Relaxed structures: P63/mmc Ru(0001) on Pm-3m VIr3(111)

4 cells of Ru(0001) on 1 of VIr3(111), with [1-210] along [10-1]; the film is strained by −0.5% and −0.5% in the plane and +0.4% along its normal. The learned potential PET-MAD placed the film on the substrate, for up to three pairs of terminations. DFT then relaxed up to 6 Å on each side of the interface, with the rest of the substrate held and the rest of the film rigid, and the same atoms of each slab alone.

The interface (Ir18Ru24V6), relaxed in r2SCAN+rVV10:
48
Lattice="5.3735 0 0 -2.6868 4.6536 0 0 0 38.4" pbc="T T F"
V 2.688 1.549 7.436
Ir 0.002 1.585 7.377
Ir -1.313 3.859 7.378
Ir 1.316 3.86 7.376
V -0.003 3.103 9.416
Ir 1.338 0.774 9.511
Ir 4.033 0.774 9.508
Ir 2.687 3.108 9.51
Ir 2.688 0.005 11.705
Ir 1.345 2.324 11.706
Ir 4.027 2.327 11.705
V -2.682 4.653 11.759
Ir 0.001 1.551 13.906
V 2.689 1.55 13.854
Ir -1.339 3.877 13.905
Ir 1.345 3.878 13.906
Ir 1.347 0.775 16.096
Ir 4.032 0.775 16.101
V 0.005 3.101 16.112
Ir 2.69 3.101 16.096
Ir -1.329 2.336 18.269
Ir 1.337 2.331 18.272
Ir 0 4.638 18.269
V -2.683 4.652 18.288
Ru 1.337 0.771 20.431
Ru 4.044 0.768 20.433
Ru 0.007 3.099 20.425
Ru 2.689 3.111 20.43
Ru 5.369 0.004 22.528
Ru -1.339 2.334 22.543
Ru -0.003 4.647 22.543
Ru 1.334 2.333 22.552
Ru 1.343 0.77 24.672
Ru 4.042 0.77 24.673
Ru 0.003 3.101 24.679
Ru 2.692 3.107 24.672
Ru 2.682 0.003 26.803
Ru 5.369 0.003 26.803
Ru 1.339 2.33 26.803
Ru 4.026 2.33 26.803
Ru 1.338 0.78 28.959
Ru 4.025 0.78 28.959
Ru -0.006 3.107 28.959
Ru 2.681 3.107 28.959
Ru 2.683 0.005 31.016
Ru 5.37 0.005 31.016
Ru 1.34 2.332 31.016
Ru 4.027 2.332 31.016

The strained slab of P63/mmc Ru(0001) alone (Ru24), relaxed in r2SCAN+rVV10:
24
Lattice="5.3735 0 0 -2.6868 4.6536 0 0 0 24" pbc="T T F"
Ru 1.35 0.774 6.753
Ru 4.037 0.774 6.753
Ru 0.006 3.101 6.753
Ru 2.693 3.101 6.753
Ru 0.003 0.001 8.794
Ru 2.69 0.001 8.794
Ru -1.341 2.327 8.794
Ru 1.346 2.327 8.794
Ru 1.353 0.773 10.926
Ru 4.039 0.773 10.926
Ru 0.009 3.099 10.926
Ru 2.696 3.099 10.926
Ru -1.339 2.326 13.06
Ru 1.348 2.326 13.06
Ru -2.682 4.653 13.06
Ru 0.005 4.653 13.06
Ru 1.347 0.777 15.216
Ru 4.034 0.777 15.216
Ru 0.004 3.103 15.216
Ru 2.691 3.103 15.216
Ru 0.006 0.001 17.273
Ru 2.693 0.001 17.273
Ru -1.337 2.328 17.273
Ru 1.349 2.328 17.273
